Relaxed structures from a DFT study of these cases:
- butanethiol adsorbed on α-cristobalite SiO2(101) with 4.9 single silanols per nm²
- the reaction OH* + BuSH → SBu* + H2O (BuSH = butanethiol) on α-cristobalite SiO2(101) with 4.9 single silanols per nm²
- the reaction BuSH → SBu* + H* (by S-H scission, opening one of the surface's Si-O bonds; BuSH = butanethiol) on α-cristobalite SiO2(101) with 4.9 single silanols per nm²

They can include metastable forms and reference structures, such as a clean host or a free molecule. Learned potentials proposed many of the starting structures, and made any amorphous part.

A slab (H16O64Si32), relaxed in r2SCAN+rVV10 with the first 40 atoms held:
112
Lattice="12.8567 0 0 -2.0524 12.6918 0 0 0 30" pbc="T T F"
H 7.08 2.814 6
H 3.353 5.987 6
H -0.375 9.16 6
H 8.755 12.333 6
H 1.73 0.184 6.474
H 10.859 3.357 6.474
H 7.132 6.53 6.474
H 3.405 9.703 6.474
O 5.86 1.102 7.332
O 2.133 4.275 7.332
O 11.262 7.448 7.332
O 7.535 10.621 7.332
Si 6.589 2.542 7.355
Si 2.862 5.715 7.355
Si -0.866 8.888 7.355
Si 8.264 12.061 7.355
Si 2.254 0.295 7.843
O 9.267 0.518 7.774
Si 11.383 3.467 7.843
O 5.539 3.691 7.774
Si 7.656 6.64 7.843
O 1.812 6.864 7.774
Si 3.929 9.813 7.843
O 10.941 10.037 7.774
O 0 2.816 7.898
O 9.129 5.989 7.898
O 5.402 9.162 7.898
O 1.675 12.335 7.898
Si 5.232 0.017 8.345
O 2.383 1.84 8.29
Si 1.505 3.19 8.345
O 11.512 5.013 8.29
Si 10.634 6.363 8.345
O 7.785 8.186 8.29
Si 6.907 9.536 8.345
O 4.058 11.358 8.29
O 7.806 2.577 8.414
O 4.078 5.75 8.414
O 0.351 8.923 8.414
O 9.481 12.096 8.414
Si 9.106 1.72 8.849
O 10.409 2.675 8.863
Si 5.379 4.893 8.85
O 6.68 5.848 8.863
Si 1.649 8.065 8.856
O 2.952 9.02 8.864
Si 10.776 11.238 8.851
O -0.773 12.189 8.865
O 5.26 0.634 9.835
O 1.542 3.812 9.834
O 10.671 7.013 9.818
O 6.909 10.177 9.826
O 8.912 1.149 10.346
O 5.201 4.31 10.348
O 10.543 10.68 10.348
O 1.45 7.499 10.357
O 0.112 2.11 11.235
O 9.226 5.33 11.21
Si 4.616 0.385 11.288
Si 0.883 3.534 11.276
Si 10.005 6.749 11.257
O 5.477 8.528 11.276
Si 6.266 9.943 11.286
O 1.756 11.673 11.284
O 3.595 1.6 11.614
O -0.143 4.73 11.624
O 8.982 7.944 11.606
O 5.261 11.154 11.646
Si 9.415 1.36 11.87
Si 5.701 4.538 11.871
Si 1.936 7.675 11.894
Si 11.061 10.833 11.873
O -0.324 10.195 12.011
O 10.879 0.715 12.081
O 7.169 3.918 12.119
O 3.411 7.06 12.098
O 9.562 2.926 12.242
O 5.806 6.101 12.241
O 2.039 9.231 12.317
O -1.653 12.39 12.308
O 5.766 0.406 12.419
Si 12.418 1.079 12.365
O 2.036 3.529 12.416
Si 8.717 4.296 12.355
O 11.171 6.747 12.378
Si 4.946 7.464 12.383
O 7.453 9.948 12.382
Si 1.196 10.604 12.374
Si 3.404 2.735 12.748
Si -0.377 5.873 12.75
O 8.364 0.618 12.838
O 4.653 3.752 12.831
O 0.901 6.858 12.835
Si 8.751 9.065 12.755
O 10.036 10.045 12.842
Si 5.067 12.282 12.8
O -0.266 1.789 13.826
O 8.935 4.99 13.815
O 5.085 8.093 13.871
O 1.378 11.204 13.871
H 1.176 12.132 14.026
O 3.187 1.988 14.189
H 9.839 4.958 14.159
O -0.742 5.161 14.17
H 5.977 8.256 14.202
O 8.403 8.342 14.169
H 0.571 1.643 14.277
H -0.404 4.27 14.31
H 8.706 7.436 14.292
O 4.961 11.643 14.279
H 4.313 10.948 14.422
H 3.852 2.138 14.865

A slab (C4H24O63SSi32), relaxed in r2SCAN+rVV10 with the first 40 atoms held:
124
Lattice="12.8567 0 0 -2.0524 12.6918 0 0 0 30" pbc="T T F"
H 7.08 2.814 6
H 3.353 5.987 6
H -0.375 9.16 6
H 8.755 12.333 6
H 1.73 0.184 6.474
H 10.859 3.357 6.474
H 7.132 6.53 6.474
H 3.405 9.703 6.474
O 5.86 1.102 7.332
O 2.133 4.275 7.332
O 11.262 7.448 7.332
O 7.535 10.621 7.332
Si 6.589 2.542 7.355
Si 2.862 5.715 7.355
Si -0.866 8.888 7.355
Si 8.264 12.061 7.355
Si 2.254 0.295 7.843
O 9.267 0.518 7.774
Si 11.383 3.467 7.843
O 5.539 3.691 7.774
Si 7.656 6.64 7.843
O 1.812 6.864 7.774
Si 3.929 9.813 7.843
O 10.941 10.037 7.774
O 0 2.816 7.898
O 9.129 5.989 7.898
O 5.402 9.162 7.898
O 1.675 12.335 7.898
Si 5.232 0.017 8.345
O 2.383 1.84 8.29
Si 1.505 3.19 8.345
O 11.512 5.013 8.29
Si 10.634 6.363 8.345
O 7.785 8.186 8.29
Si 6.907 9.536 8.345
O 4.058 11.358 8.29
O 7.806 2.577 8.414
O 4.078 5.75 8.414
O 0.351 8.923 8.414
O 9.481 12.096 8.414
Si 9.108 1.72 8.848
Si 10.778 11.239 8.846
O 10.408 2.677 8.863
Si 5.376 4.891 8.854
O 6.679 5.847 8.864
Si 1.65 8.066 8.855
O 2.953 9.02 8.864
O -0.773 12.19 8.865
O 5.268 0.635 9.835
O 1.541 3.833 9.822
O 10.651 7.005 9.824
O 6.916 10.161 9.832
O 8.943 1.137 10.346
O 5.178 4.311 10.349
O 10.549 10.669 10.337
O 1.449 7.514 10.361
O 0.113 2.143 11.224
Si 4.622 0.381 11.286
Si 0.883 3.569 11.265
O 9.198 5.363 11.261
Si 9.997 6.769 11.279
O 5.462 8.535 11.313
Si 6.286 9.929 11.296
O 1.779 11.659 11.271
O 3.599 1.584 11.62
O -0.146 4.76 11.611
O 8.993 7.982 11.626
O 5.287 11.158 11.64
Si 9.443 1.383 11.865
Si 5.673 4.505 11.88
Si 1.943 7.671 11.896
Si 11.081 10.856 11.85
O -0.311 10.196 11.993
O 10.902 0.745 12.131
O 7.146 3.879 12.083
O 3.416 7.053 12.088
O 9.563 2.949 12.216
O -1.622 12.417 12.246
O 5.786 6.067 12.27
O 2.052 9.228 12.347
O 5.781 0.393 12.416
Si 12.456 1.105 12.363
O 2.045 3.578 12.39
Si 8.678 4.295 12.368
O 11.176 6.764 12.385
Si 4.954 7.442 12.404
O 7.461 9.934 12.4
Si 1.205 10.603 12.355
O 8.38 0.639 12.834
Si 3.365 2.717 12.755
O 4.636 3.711 12.838
Si -0.377 5.886 12.755
O 0.903 6.873 12.843
Si 8.795 9.099 12.788
O 10.056 10.107 12.842
Si 5.093 12.291 12.787
O -0.177 1.787 13.829
O 1.337 11.357 13.797
O 8.806 4.914 13.86
O 5.225 7.986 13.906
H 5.116 8.925 14.119
H 0.729 1.752 14.168
O 3.014 1.997 14.175
H 9.692 5.112 14.187
O -0.716 5.171 14.175
H 3.416 1.135 14.333
H -0.411 4.266 14.3
O 8.668 8.438 14.257
H 7.875 11.766 14.321
H 7.933 7.836 14.404
H 1.513 10.824 14.575
S 4.883 11.375 14.691
H 10.38 11.829 14.979
C 7.63 11.611 15.375
H 8.244 0.54 15.489
H 7.645 10.531 15.546
C 6.245 12.157 15.662
H 10.747 0.674 16.027
C 10.074 11.71 16.019
H 10.092 10.641 16.244
C 8.684 12.292 16.245
H 10.816 12.205 16.648
H 5.958 11.971 16.699
H 8.408 12.191 17.3

A slab (H16O64Si32), relaxed in r2SCAN+rVV10 with the first 40 atoms held:
112
Lattice="12.8567 0 0 -2.0524 12.6918 0 0 0 30" pbc="T T F"
H 7.08 2.814 6
H 3.353 5.987 6
H -0.375 9.16 6
H 8.755 12.333 6
H 1.73 0.184 6.474
H 10.859 3.357 6.474
H 7.132 6.53 6.474
H 3.405 9.703 6.474
O 5.86 1.102 7.332
O 2.133 4.275 7.332
O 11.262 7.448 7.332
O 7.535 10.621 7.332
Si 6.589 2.542 7.355
Si 2.862 5.715 7.355
Si -0.866 8.888 7.355
Si 8.264 12.061 7.355
Si 2.254 0.294 7.843
O 9.266 0.518 7.774
Si 11.383 3.467 7.843
O 5.539 3.691 7.774
Si 7.656 6.64 7.843
O 1.812 6.864 7.774
Si 3.929 9.813 7.843
O 10.942 10.037 7.774
O 0 2.816 7.898
O 9.129 5.989 7.898
O 5.402 9.162 7.898
O 1.675 12.335 7.898
Si 5.232 0.017 8.345
O 2.383 1.84 8.29
Si 1.505 3.19 8.345
O 11.512 5.013 8.29
Si 10.634 6.363 8.345
O 7.785 8.186 8.29
Si 6.907 9.536 8.345
O 4.058 11.358 8.29
O 7.806 2.577 8.414
O 4.078 5.75 8.414
O 0.351 8.923 8.414
O 9.48 12.096 8.414
Si 9.105 1.719 8.854
O 10.407 2.675 8.864
Si 5.378 4.892 8.854
O 6.68 5.848 8.863
Si 1.651 8.065 8.854
O 2.953 9.021 8.863
Si 10.78 11.238 8.853
O -0.775 12.194 8.863
O 5.249 0.66 9.823
O 1.518 3.831 9.824
O 10.649 7.006 9.823
O 6.923 10.179 9.823
O 8.916 1.148 10.354
O 5.187 4.321 10.354
O 1.462 7.494 10.354
O 10.59 10.663 10.352
O 0.039 2.195 11.25
O 9.174 5.363 11.244
O 5.446 8.537 11.243
O 1.714 11.712 11.241
Si 4.564 0.431 11.26
Si 0.836 3.605 11.264
Si 9.966 6.777 11.261
Si 6.24 9.949 11.261
O 3.556 1.651 11.582
O -0.17 4.825 11.59
O 8.955 7.993 11.584
O 5.23 11.167 11.584
Si 9.374 1.37 11.894
Si 5.647 4.543 11.893
Si 1.921 7.719 11.892
Si 11.049 10.887 11.89
O 10.843 0.764 12.162
O 7.117 3.939 12.157
O 3.39 7.113 12.161
O -0.338 10.283 12.158
O -1.692 12.457 12.249
O 9.489 2.938 12.257
O 5.763 6.112 12.256
O 2.038 9.288 12.252
O 5.719 0.448 12.393
Si 12.391 1.144 12.386
O 1.995 3.623 12.395
Si 8.665 4.319 12.384
O 11.123 6.8 12.392
Si 4.938 7.493 12.384
O 7.396 9.969 12.393
Si 1.209 10.667 12.381
Si 3.32 2.762 12.74
Si -0.408 5.941 12.743
Si 8.721 9.107 12.74
Si 4.993 12.28 12.74
O 8.311 0.59 12.834
O 4.587 3.763 12.835
O 0.859 6.942 12.835
O 9.988 10.107 12.833
O 8.902 5.001 13.845
O 5.18 8.174 13.845
O 1.449 11.349 13.842
O -0.223 1.815 13.851
H 0.684 1.773 14.182
O 2.971 2.026 14.15
H 9.808 4.957 14.181
O -0.763 5.219 14.158
H 6.086 8.129 14.179
O 8.37 8.376 14.152
H 2.355 11.302 14.178
O 4.642 11.547 14.152
H 3.364 1.162 14.316
H 8.765 7.514 14.323
H 5.036 10.685 14.322
H -0.344 4.375 14.354

A slab (C4H26O64SSi32), relaxed in r2SCAN+rVV10 with the first 40 atoms held:
127
Lattice="12.8567 0 0 -2.0524 12.6918 0 0 0 30" pbc="T T F"
H 7.08 2.814 6
H 3.353 5.987 6
H -0.375 9.16 6
H 8.755 12.333 6
H 1.73 0.184 6.474
H 10.859 3.357 6.474
H 7.132 6.53 6.474
H 3.405 9.703 6.474
O 5.86 1.102 7.332
O 2.133 4.275 7.332
O 11.262 7.448 7.332
O 7.535 10.621 7.332
Si 6.589 2.542 7.355
Si 2.862 5.715 7.355
Si -0.866 8.888 7.355
Si 8.264 12.061 7.355
Si 2.254 0.294 7.843
O 9.266 0.518 7.774
Si 11.383 3.467 7.843
O 5.539 3.691 7.774
Si 7.656 6.64 7.843
O 1.812 6.864 7.774
Si 3.929 9.813 7.843
O 10.942 10.037 7.774
O 0 2.816 7.898
O 9.129 5.989 7.898
O 5.402 9.162 7.898
O 1.675 12.335 7.898
Si 5.232 0.017 8.345
O 2.383 1.84 8.29
Si 1.505 3.19 8.345
O 11.512 5.013 8.29
Si 10.634 6.363 8.345
O 7.785 8.186 8.29
Si 6.907 9.536 8.345
O 4.058 11.358 8.29
O 7.806 2.577 8.414
O 4.078 5.75 8.414
O 0.351 8.923 8.414
O 9.48 12.096 8.414
Si 5.386 4.896 8.835
Si 9.096 1.719 8.855
O 10.409 2.663 8.865
O 6.677 5.86 8.856
Si 1.65 8.065 8.853
O 2.95 9.022 8.861
Si 10.773 11.233 8.852
O -0.776 12.186 8.868
O 5.211 0.647 9.842
O 10.679 7.016 9.813
O 6.995 10.215 9.8
O 1.55 3.733 9.879
O 5.271 4.309 10.328
O 10.538 10.615 10.327
O 8.796 1.197 10.354
O 1.47 7.488 10.353
O 5.31 8.741 11.146
O 9.252 5.316 11.213
Si 10.02 6.74 11.25
Si 6.272 10.035 11.216
Si 4.578 0.424 11.309
O 0.002 2.106 11.256
Si 0.869 3.476 11.326
O 1.688 11.718 11.28
O 5.362 11.314 11.527
O -0.092 4.749 11.621
O 8.961 7.91 11.58
O 3.651 1.665 11.756
Si 5.738 4.774 11.797
Si 9.303 1.384 11.879
O 5.964 6.37 11.948
Si 1.949 7.697 11.887
Si 10.981 10.813 11.87
O 10.739 0.681 11.985
O 3.446 7.14 12.129
O -0.383 10.236 12.082
O 7.125 4.074 12.23
O 9.476 2.937 12.284
Si 4.979 7.615 12.257
O 2.016 9.27 12.263
Si 1.15 10.625 12.349
O -1.839 12.365 12.263
O 5.719 0.362 12.444
Si 12.257 1.064 12.353
Si 8.707 4.346 12.398
O 11.197 6.764 12.359
O 7.389 9.895 12.376
O 1.906 3.373 12.579
O 4.478 4.353 12.717
Si -0.35 5.888 12.739
Si 8.697 9.012 12.731
O 0.925 6.883 12.841
O 9.976 9.99 12.838
Si 5.035 12.285 12.774
O 8.277 0.675 12.909
Si 2.954 2.238 13.117
H 4.423 4.706 13.612
O 1.998 1.066 13.753
O 12.277 1.724 13.84
O 8.998 5.072 13.832
O 5.259 8.196 13.756
H 2.391 0.185 13.891
O 1.261 11.274 13.853
H 6.184 8.158 14.048
H 9.917 5.034 14.14
O 8.311 8.263 14.127
O 4.76 11.439 14.136
H 0.289 1.556 14.241
O -0.736 5.187 14.161
H 8.643 7.363 14.248
H 5.092 10.536 14.197
H 2.152 11.341 14.222
H -0.416 4.288 14.301
S 4.225 2.715 14.772
H 2.897 12.689 15.71
H 2.727 1.212 15.93
C 3.679 1.673 16.181
H 6.471 1.867 16.284
C 4.729 0.643 16.567
H 5.23 12.222 16.665
H 3.509 2.37 17.005
C 6.034 1.247 17.073
H 4.3 0 17.346
C 7.035 0.184 17.503
H 7.961 0.633 17.864
H 5.814 1.919 17.91
H 4.576 12.255 18.305

A slab (C4H26O64SSi32), relaxed in r2SCAN+rVV10 with the first 40 atoms held:
127
Lattice="12.8567 0 0 -2.0524 12.6918 0 0 0 30" pbc="T T F"
H 7.08 2.814 6
H 3.353 5.987 6
H -0.375 9.16 6
H 8.755 12.333 6
H 1.73 0.184 6.474
H 10.859 3.357 6.474
H 7.132 6.53 6.474
H 3.405 9.703 6.474
O 5.86 1.102 7.332
O 2.133 4.275 7.332
O 11.262 7.448 7.332
O 7.535 10.621 7.332
Si 6.589 2.542 7.355
Si 2.862 5.715 7.355
Si -0.866 8.888 7.355
Si 8.264 12.061 7.355
Si 2.254 0.295 7.843
O 9.267 0.518 7.774
Si 11.383 3.467 7.843
O 5.539 3.691 7.774
Si 7.656 6.64 7.843
O 1.812 6.864 7.774
Si 3.929 9.813 7.843
O 10.941 10.037 7.774
O 0 2.816 7.898
O 9.129 5.989 7.898
O 5.402 9.162 7.898
O 1.675 12.335 7.898
Si 5.232 0.017 8.345
O 2.383 1.84 8.29
Si 1.505 3.19 8.345
O 11.512 5.013 8.29
Si 10.634 6.363 8.345
O 7.785 8.186 8.29
Si 6.907 9.536 8.345
O 4.058 11.358 8.29
O 7.806 2.577 8.414
O 4.078 5.75 8.414
O 0.351 8.923 8.414
O 9.481 12.096 8.414
Si 9.108 1.72 8.849
Si 10.775 11.238 8.85
O 10.407 2.677 8.863
Si 5.379 4.893 8.855
O 6.68 5.849 8.863
Si 1.649 8.066 8.855
O 2.953 9.019 8.864
O -0.773 12.188 8.866
O 5.254 0.627 9.84
O 1.532 3.828 9.824
O 10.666 7.013 9.818
O 6.923 10.177 9.824
O 8.934 1.138 10.346
O 10.527 10.674 10.341
O 5.209 4.325 10.363
O 1.443 7.507 10.358
O 0.117 2.123 11.234
O 9.198 5.343 11.205
O 5.468 8.519 11.241
Si 4.606 0.401 11.298
Si 0.873 3.556 11.266
Si 9.989 6.756 11.252
Si 6.263 9.931 11.272
O 1.736 11.694 11.308
O 3.611 1.631 11.621
O -0.163 4.747 11.607
O 8.97 7.956 11.596
O 5.252 11.142 11.621
Si 9.422 1.365 11.873
Si 5.679 4.544 11.899
Si 1.917 7.692 11.896
Si 11.047 10.836 11.864
O -0.342 10.188 11.994
O 10.889 0.745 12.129
O 3.395 7.082 12.104
O 9.542 2.935 12.228
O 7.153 3.943 12.174
O 5.778 6.11 12.279
O 2.024 9.248 12.322
O -1.654 12.393 12.286
O 5.771 0.407 12.421
Si 12.44 1.095 12.377
O 2.033 3.583 12.39
Si 8.712 4.309 12.361
O 11.149 6.753 12.38
Si 4.93 7.483 12.372
O 7.429 9.938 12.39
Si 1.168 10.614 12.383
Si -0.394 5.883 12.741
O 8.359 0.617 12.828
Si 3.366 2.748 12.773
O 0.881 6.871 12.833
Si 8.74 9.068 12.753
O 10.017 10.057 12.839
Si 5.07 12.271 12.771
O 4.635 3.754 12.855
O -0.192 1.79 13.835
O 8.987 4.994 13.815
O 5.085 8.175 13.836
O 1.314 11.198 13.889
H 9.908 4.97 14.116
H 1.027 12.1 14.064
H 0.709 1.756 14.186
O 3.017 2.034 14.185
O -0.766 5.166 14.158
H 5.975 8.207 14.21
O 8.395 8.334 14.164
O 4.96 11.599 14.243
H -0.384 4.299 14.33
H 8.741 7.445 14.3
H 4.593 10.711 14.303
H 6.344 2.74 14.631
H 3.733 1.766 14.818
H 6.546 5.334 14.904
H 5.9 0.305 15.492
C 6.285 2.69 15.719
H 4.645 4.073 15.886
C 6.48 5.198 15.988
H 7.288 2.537 16.119
S 5.252 1.256 16.196
C 5.656 3.951 16.291
H 7.507 5.044 16.332
H 4.891 6.651 16.262
H 6.514 7.324 16.432
C 5.896 6.446 16.635
H 5.547 3.841 17.376
H 5.836 6.333 17.719
